Computed properties of FrRbO4 (C2/m)

The starting structure is a guess, made by putting other elements into another crystal's structure, with its cell estimated from like compounds, by learned potentials and a fit to DFT's volumes.

Method
r2SCAN: meta-GGA DFT (our DFT code), gave the structure
HSE06: hybrid DFT (our DFT code), relaxed for itself
PBEsol: plane-wave DFT (our DFT code), relaxed for itself

Computing times, on virtual CPUs of a shared AMD EPYC server
Method | k-points | One run
r2SCAN (our DFT code) | 11×11×5 | 95 s on 1 CPU
PBEsol (our DFT code) | 11×11×5 | 93 s on 1 CPU
r2SCAN (our DFT code, second run) | 11×11×5 | 54 s on 1 CPU
HSE06 (our DFT code) | 9×9×4 | 59 s on 6 CPUs
One run is the wall time to compute the 6-atom cell from scratch, at fixed geometry with those k-points, plus any analysis of its bands, orbitals and charges, which differs between methods.

HSE06 tends to make a metal's bands too wide and its moments too large, so a GGA is often nearer to measurement. The density of states is a broadened average over interpolated bands, and can be 20% or more from the value at the Fermi level itself.

Properties
Formation energy (eV/atom): r2SCAN gives −0.779, HSE06 gives −0.440, PBEsol gives −0.800
Volume per atom (Å³): r2SCAN gives 21.52, HSE06 gives 22.12, PBEsol gives 20.87
Bulk modulus (GPa): PBEsol gives 20
Density of states at E_F (states/eV per atom): r2SCAN gives 1.95, HSE06 gives 1.56, PBEsol gives 1.84
Shear modulus (GPa): PBEsol gives 8

It has no band gap in r2SCAN, and the states at the Fermi level are mainly O p. It has none in HSE06 either. BEEF-vdW in the program VASP disagrees on the volume per atom, giving 24.48 Å³. The machine-learned potential PET-MAD-S 1.6 has no result, as it relaxes the crystal to another structure.

Stability
At 0 K, r2SCAN finds no imaginary vibration at the zone centre, though HSE06 finds it unstable, with imaginary vibration at the zone centre (down to 363i cm⁻¹).

Structure
The crystal is monoclinic (C2/m). Its primitive cell in extended XYZ format, in Å:
6
Lattice="3.9075 -2.1618 -0.1645 3.9075 2.1618 -0.1645 -3.8609 0 7.8039" pbc="T T T"
O -1.522 0 5.911
O 5.476 0 1.564
O -0.367 0 5.251
O 4.321 0 2.224
Rb 1.977 0 3.737
Fr 0 0 0